Relaxed structures: I-42d CuGaSe2(110) on Fd-3m Si(110)

1 cell of CuGaSe2(110) on 2 of Si(110), with [1-1-1] along [1-1-2]; the film is strained by −1.6% and −2.9% in the plane and +1.8% along its normal. The learned potential PET-MAD placed the film on the substrate, for up to three pairs of terminations. DFT then relaxed up to 6 Å on each side of the interface, with the rest of the substrate held and the rest of the film rigid, and the same atoms of each slab alone.

The interface (12 Cu, 12 Ga, 4 H, 24 Se and 48 Si atoms), relaxed in r2SCAN+rVV10:
100
Lattice="3.8403 5.431 0 -3.8403 5.431 0 0 0 60.48" pbc="T T F"
H 0.008 2.223 6.839
H -1.909 4.58 6.839
H 1.932 4.58 6.839
H 0.008 7.654 6.839
Si 0.008 1.355 8.055
Si -1.913 5.451 8.054
Si 1.927 5.451 8.054
Si 0.008 6.786 8.055
Si 0.006 2.723 9.955
Si -1.913 4.077 9.953
Si 1.927 4.077 9.953
Si 0.006 8.154 9.955
Si 0.004 1.359 11.867
Si -1.918 5.435 11.869
Si 1.922 5.435 11.869
Si 0.004 6.79 11.867
Si 0 2.716 13.782
Si -1.92 4.073 13.782
Si 1.92 4.073 13.782
Si 0 8.146 13.782
Si 0 1.358 15.702
Si -1.92 5.431 15.702
Si 1.92 5.431 15.702
Si 0 6.789 15.702
Si 0 2.716 17.622
Si -1.92 4.073 17.622
Si 1.92 4.073 17.622
Si 0 8.146 17.622
Si 0 1.358 19.542
Si -1.92 5.431 19.542
Si 1.92 5.431 19.542
Si 0 6.789 19.542
Si 0 2.716 21.462
Si -1.92 4.073 21.462
Si 1.92 4.073 21.462
Si 0 8.146 21.462
Si 0 1.358 23.383
Si -1.92 5.431 23.383
Si 1.92 5.431 23.383
Si 0 6.789 23.383
Si 0.001 2.715 25.315
Si -1.923 4.067 25.292
Si 1.919 4.075 25.295
Si -0.006 8.145 25.309
Si -0.021 1.337 27.239
Si -1.92 5.444 27.193
Si 1.913 5.398 27.225
Si 0.014 6.775 27.231
Si 0.058 2.833 29.063
Si -1.933 4.079 29.101
Si -0.062 8.232 29.076
Si 1.931 4.208 29.237
Ga -1.844 5.541 30.981
Cu 1.873 5.563 31.01
Se -0.029 1.573 31.121
Se 0.021 7.072 31.136
Ga 0.012 3.054 33.117
Se -1.94 4.423 33.138
Se 1.968 4.421 33.119
Cu 0.015 8.414 33.098
Se 0.041 1.7 35.121
Cu -1.898 5.714 35.133
Ga 1.934 5.73 35.136
Se -0.004 7.132 35.112
Cu 0.017 2.989 37.141
Se -1.88 4.411 37.124
Se 1.917 4.407 37.147
Ga 0.019 8.444 37.135
Se -0.002 1.69 39.14
Cu 1.936 5.707 39.148
Ga -1.898 5.727 39.152
Se 0.04 7.128 39.162
Ga 0.02 3.013 41.162
Se -1.923 4.407 41.174
Se 1.961 4.411 41.151
Cu 0.017 8.42 41.168
Se 0.04 1.697 43.189
Cu -1.904 5.707 43.175
Ga 1.942 5.727 43.178
Se -0.002 7.121 43.167
Cu 0.017 2.989 45.195
Se -1.88 4.411 45.178
Se 1.917 4.407 45.201
Ga 0.019 8.444 45.189
Se -0.002 1.69 47.194
Ga -1.898 5.727 47.205
Cu 1.936 5.707 47.202
Se 0.04 7.128 47.216
Ga 0.047 3.007 49.206
Se 1.956 4.441 49.204
Cu 0.012 8.434 49.21
Se -1.904 4.405 49.254
Se 0.087 1.637 51.182
Ga 1.888 5.8 51.226
Se -0.109 7.108 51.196
Cu -1.931 5.432 51.467
Cu -0.048 3.447 52.627
Ga 0.155 8.956 52.677
Se 1.943 4.561 53.271
Se -1.844 4.47 53.65

The strained slab of I-42d CuGaSe2(110) alone (12 Cu, 12 Ga and 24 Se atoms), relaxed in r2SCAN+rVV10:
48
Lattice="3.8403 5.431 0 -3.8403 5.431 0 0 0 36" pbc="T T F"
Se 0.079 7.174 6.504
Se 0.026 1.823 6.904
Ga -1.754 6.231 7.505
Cu 1.866 6.161 7.54
Cu -0.017 8.145 8.679
Ga -0.031 3.069 8.947
Se 2.006 4.35 8.987
Se -2.035 4.379 8.98
Se 0.018 7.122 10.908
Se 0.041 1.722 10.97
Cu -1.905 5.718 10.958
Ga 1.969 5.72 10.967
Cu 0.019 2.985 12.971
Se -1.877 4.408 12.953
Se 1.919 4.403 12.976
Ga 0.022 8.441 12.965
Se 0 1.687 14.969
Ga -1.896 5.724 14.981
Cu 1.939 5.704 14.977
Se 0.043 7.125 14.992
Ga 0.022 3.01 16.992
Se -1.921 4.403 17.003
Se 1.963 4.408 16.98
Cu 0.019 8.416 16.998
Se 0.043 1.694 19.019
Cu -1.902 5.704 19.004
Ga 1.944 5.724 19.008
Se 0 7.117 18.996
Cu 0.019 2.985 21.025
Se -1.877 4.408 21.007
Se 1.919 4.403 21.03
Ga 0.022 8.441 21.019
Se 0 1.687 23.023
Ga -1.896 5.724 23.035
Cu 1.939 5.704 23.031
Se 0.043 7.125 23.046
Ga 0.049 3.004 25.036
Se 1.959 4.438 25.033
Cu 0.015 8.431 25.039
Se -1.902 4.401 25.084
Se 0.089 1.634 27.011
Se -0.106 7.105 27.025
Ga 1.891 5.797 27.056
Cu -1.929 5.429 27.297
Cu -0.045 3.444 28.457
Ga 0.157 8.952 28.507
Se 1.946 4.558 29.1
Se -1.841 4.466 29.479
